Relaxed surfaces of Na4Ta2AlGaO10 (Pmc21)

Miller indices refer to the conventional cell with roughly a = 13.9 Å, b = 5.7 Å, c = 5.5 Å. A slab's termination, or an adsorbate's site, needn't be the most stable one. Unless it was free, the lattice is the bulk crystal's, which may come from another functional.

A (010) slab (4 Al, 4 Ga, 16 Na, 40 O and 8 Ta atoms), relaxed in r2SCAN:
72
Lattice="5.5176 0 0 0 13.8944 0 0 0 26.0875" pbc="T T F"
O 1.028 3.514 7.83
O 1.028 10.38 7.83
O 0.603 6.947 7.941
O 2.957 1.547 8.34
Na 5.278 1.742 8.319
Na 5.278 12.153 8.319
O 2.957 12.347 8.34
Ga 2.26 6.947 8.371
Na 5.276 5.172 8.809
O 3.017 5.311 8.8
O 3.017 8.583 8.8
Na 5.276 8.723 8.809
Ta 2.481 3.372 8.865
Ta 2.481 10.523 8.865
Al 2.534 0 9.153
O 0.787 0 9.496
O 4.376 3.256 9.994
O 4.376 10.639 9.994
O 1.653 3.214 10.506
O 1.653 10.681 10.506
O 3.534 0 10.6
Al 5.264 0 10.945
O 0.185 5.357 11.274
O 0.185 8.538 11.274
Na 2.583 5.101 11.489
Na 2.583 8.793 11.489
Ta 5.37 3.42 11.576
Ta 5.37 10.475 11.576
O 0.085 1.466 11.882
Na 2.603 1.644 11.92
Na 2.603 12.25 11.92
O 0.085 12.429 11.882
Ga 5.277 6.947 12.107
O 3.453 6.947 12.383
O 3.947 3.595 12.814
O 3.947 10.3 12.814
O 1.188 3.595 13.273
O 1.188 10.3 13.273
O 0.694 6.947 13.705
Ga 2.518 6.947 13.981
O 2.844 1.466 14.206
Na 5.361 1.644 14.167
Na 5.361 12.25 14.167
O 2.844 12.429 14.206
Ta 2.611 3.42 14.511
Ta 2.611 10.475 14.511
Na 5.342 5.101 14.599
Na 5.342 8.793 14.599
O 2.944 5.357 14.814
O 2.944 8.538 14.814
Al 2.505 0 15.143
O 0.775 0 15.487
O 4.411 3.214 15.581
O 4.411 10.681 15.581
O 1.617 3.256 16.094
O 1.617 10.639 16.094
O 3.545 0 16.592
Al 5.293 0 16.934
Ta 5.24 3.372 17.222
Ta 5.24 10.523 17.222
Na 2.517 5.172 17.279
O 0.258 5.311 17.288
O 0.258 8.583 17.288
Na 2.517 8.723 17.279
O 0.198 1.547 17.747
Ga 5.018 6.947 17.716
O 0.198 12.347 17.747
Na 2.519 1.742 17.768
Na 2.519 12.153 17.768
O 3.362 6.947 18.147
O 3.787 3.514 18.257
O 3.787 10.38 18.257

A (110) slab (4 Al, 4 Ga, 16 Na, 40 O and 8 Ta atoms), relaxed in r2SCAN with the first 34 atoms held:
72
Lattice="5.5176 0 0 0 15.0193 0 0 0 28.0169" pbc="T T F"
O 3.522 0.191 11.836
O 0.638 7.757 11.974
Al 5.233 0.343 12.205
Na 2.595 2.236 12.227
Ga 2.455 7.86 12.225
Na 5.324 9.82 12.177
O 0.062 2.059 12.449
O 2.875 9.647 12.418
O 4.041 4.412 12.524
O 4.235 12.007 12.514
O 1.282 4.495 12.726
O 1.477 12.072 12.673
Na 5.324 6.432 13.568
O 2.875 6.724 13.618
Na 2.595 14.03 13.551
O 0.062 14.312 13.585
Ta 2.664 4.803 14.031
Ta 5.423 12.382 13.986
O 2.82 2.873 14.432
O 0.116 10.46 14.399
Na 2.566 10.753 14.449
Na 5.354 3.154 14.466
O 4.235 5.113 15.343
O 4.041 12.69 15.291
O 1.477 5.178 15.503
O 1.282 12.773 15.493
O 2.82 0.106 15.568
O 0.116 7.537 15.599
Al 2.474 1.823 15.811
Na 2.566 7.364 15.84
Ga 5.214 9.324 15.792
Na 5.354 14.949 15.79
O 3.397 9.427 16.043
O 0.764 1.974 16.181
O 0.814 2.129 7.848
O 3.032 3.864 7.945
Na 5.214 4.081 7.997
Ta 2.332 2.404 8.788
O 2.937 0.553 9.077
Na 5.162 0.77 9.093
O 4.235 2.842 10.148
Na 2.58 5.168 10.082
O 0.122 5.327 10.116
O 2.948 12.865 10.28
O 1.534 3.078 10.371
O 1.095 10.692 10.409
Na 5.329 12.697 10.469
Al 2.526 14.602 10.498
O 3.396 7.257 10.742
Ga 5.121 6.861 10.812
O 0.791 14.775 10.885
Ta 5.381 3.624 11.344
Ta 2.487 11.323 11.372
Ta 5.245 5.861 16.645
Ta 2.622 13.561 16.673
O 3.55 2.41 17.131
Ga 2.363 10.323 17.205
O 0.637 9.928 17.275
Al 5.285 2.583 17.519
Na 2.57 4.488 17.548
O 3.854 6.493 17.608
O 4.293 14.107 17.646
O 0.189 4.32 17.737
O 2.88 11.857 17.901
Na 5.339 12.017 17.935
O 1.476 14.342 17.869
Na 2.404 1.396 18.924
O 0.179 1.612 18.94
Ta 5.091 14.781 19.229
Na 2.455 13.104 20.02
O 0.273 13.321 20.072
O 3.573 0.037 20.169

A (011) slab (6 Al, 6 Ga, 24 Na, 60 O and 12 Ta atoms), relaxed in r2SCAN with the first 36 atoms held:
108
Lattice="7.9352 0 0 0 13.8944 0 0 0 25.4205" pbc="T T F"
Na 6.87 1.743 11.424
Na 2.935 5.116 11.415
Na 2.935 8.779 11.415
Na 6.87 12.152 11.424
O 1.749 0 11.599
O 5.911 6.947 11.613
Na 3.212 1.743 11.724
O 0.829 3.221 11.702
O 5.073 3.644 11.698
Na 7.187 5.116 11.691
Na 7.187 8.779 11.691
O 5.073 10.251 11.698
O 0.829 10.673 11.702
Na 3.212 12.152 11.724
O 3.055 6.947 12.689
O 7.043 0 12.882
Al 0.847 0 13.106
Ga 4.843 6.947 13.107
O 4.695 1.495 13.473
O 2.997 3.644 13.529
O 0.689 5.367 13.511
O 0.689 8.527 13.511
O 2.997 10.251 13.529
O 4.695 12.399 13.473
Ta 1.085 3.433 13.602
Ta 5.063 3.433 13.612
Ta 1.085 10.461 13.602
Ta 5.063 10.461 13.612
Al 5.566 0 13.834
O 6.971 3.221 13.805
Ga 1.597 6.947 13.805
O 6.971 10.673 13.805
O 1.236 1.495 13.965
O 5.167 5.367 14.005
O 5.167 8.527 14.005
O 1.236 12.399 13.965
O 5.305 0 7.53
Na 3.071 1.855 7.502
Na 7.118 5.006 7.496
O 1.552 6.947 7.477
Na 7.118 8.888 7.496
Na 3.071 12.04 7.502
O 4.82 3.372 7.681
O 1.06 3.538 7.687
Na 2.866 5.179 7.741
Na 2.866 8.715 7.741
O 1.06 10.356 7.687
O 4.82 10.522 7.681
Na 6.717 1.684 7.828
Na 6.717 12.211 7.828
O 6.808 6.947 8.668
O 2.838 0 8.9
Al 4.604 0 9.094
Ga 0.724 6.947 9.057
O 0.479 1.475 9.539
Ta 0.95 3.41 9.514
Ta 4.898 3.472 9.51
Ta 4.898 10.423 9.51
Ta 0.95 10.485 9.514
O 0.479 12.419 9.539
O 6.837 3.681 9.575
O 4.427 5.4 9.593
O 4.427 8.495 9.593
O 6.837 10.213 9.575
O 2.871 3.195 9.808
Ga 5.393 6.947 9.819
O 2.871 10.7 9.808
Al 1.386 0 9.86
O 5.03 1.52 9.952
O 1.036 5.348 9.996
O 1.036 8.547 9.996
O 5.03 12.375 9.952
Na 3.095 1.697 15.249
Na 3.095 12.198 15.249
Na 7.066 5.156 15.295
Na 7.066 8.739 15.295
O 5.847 0 15.608
Na 3.337 5.126 15.647
O 2.048 6.947 15.642
Na 3.337 8.769 15.647
Na 7.298 1.752 15.729
O 4.879 3.234 15.732
O 1.223 3.655 15.732
O 1.223 10.239 15.732
O 4.879 10.66 15.732
Na 7.298 12.143 15.729
O 7.197 6.947 16.644
O 3.239 0 16.77
Al 4.972 0 17.147
Ga 1.039 6.947 17.191
Ta 5.048 3.348 17.549
Ta 5.048 10.547 17.549
Al 1.747 0 17.589
Ta 1.126 3.526 17.55
O 7.073 3.548 17.576
Ga 5.691 6.947 17.602
O 7.073 10.347 17.576
Ta 1.126 10.368 17.55
O 0.994 1.522 17.73
O 0.994 12.372 17.73
O 3.105 3.316 17.844
O 4.948 5.345 17.77
O 4.948 8.55 17.77
O 3.105 10.579 17.844
O 5.281 1.523 17.985
O 5.281 12.371 17.985
O 1.259 5.341 18.063
O 1.259 8.553 18.063

A (101) slab (4 Al, 4 Ga, 16 Na, 40 O and 8 Ta atoms), relaxed in r2SCAN with the first 26 atoms held:
72
Lattice="5.703 0 0 0 14.9499 0 0 0 24.9633" pbc="T T F"
Na 1.642 2.698 10.787
Na 4.475 10.267 10.793
O 3.923 2.385 10.906
O 3.504 8.257 10.89
O 0.503 0.736 11.006
O 1.07 9.919 10.987
Ta 4.285 4.244 11.476
Ta 1.418 11.794 11.506
Na 1.228 5.844 12.005
Na 4.061 13.391 12.065
O 4.633 5.964 12.385
O 1.78 13.537 12.366
Al 0.903 0.105 12.596
Ga 3.775 7.587 12.578
O 2.961 11.09 12.708
O 2.742 3.932 12.833
O 5.617 3.467 12.858
O 0.086 11.411 13.044
Na 4.061 1.68 13.351
Na 1.228 9.248 13.357
O 1.78 1.367 13.47
O 2.199 7.239 13.454
O 4.633 8.9 13.551
O 5.2 14.668 13.57
Ta 1.418 3.225 14.04
Ta 4.285 10.776 14.07
Na 3.698 4.163 6.984
Na 0.791 11.701 6.976
O 2.89 6.205 7.619
O 2.945 12.618 7.71
O 0.048 5.037 7.827
O 0.065 13.69 7.752
O 2.158 9.396 8.331
O 5.215 1.939 8.514
O 1.994 3.556 8.502
Ga 3.03 10.91 8.472
O 4.856 11.04 8.521
Al 0.249 3.45 8.602
Ta 1.752 5.535 8.804
Ta 4.543 13.031 8.857
Na 4.553 6.955 9.082
Na 1.691 14.524 9.102
O 1.009 7.044 9.795
O 3.865 14.613 9.774
Al 4.79 1.149 10.018
Ga 1.914 8.635 9.998
O 2.82 11.881 10.195
O 0.088 4.259 10.272
O 3.026 5.138 10.322
O 5.7 12.582 10.475
Na 4.511 4.954 14.525
Na 1.678 12.456 14.549
O 1.069 4.913 14.919
O 3.919 12.498 14.88
Ga 2.003 6.497 15.15
Al 4.88 13.953 15.167
O 3.168 2.94 15.309
O 2.929 9.955 15.419
O 0.398 2.371 15.643
O 5.699 10.388 15.613
Na 1.74 0.444 15.739
Na 4.523 8.042 15.776
O 3.943 0.245 16.117
O 3.493 6.166 16.059
O 0.58 13.608 16.071
O 1.032 7.734 16.249
Ta 4.4 2.053 16.381
Ta 1.425 9.564 16.462
Na 2.862 4.581 17.447
Na 0.218 12.179 17.661
O 4.131 2.727 18.01
O 1.444 10.267 18.104
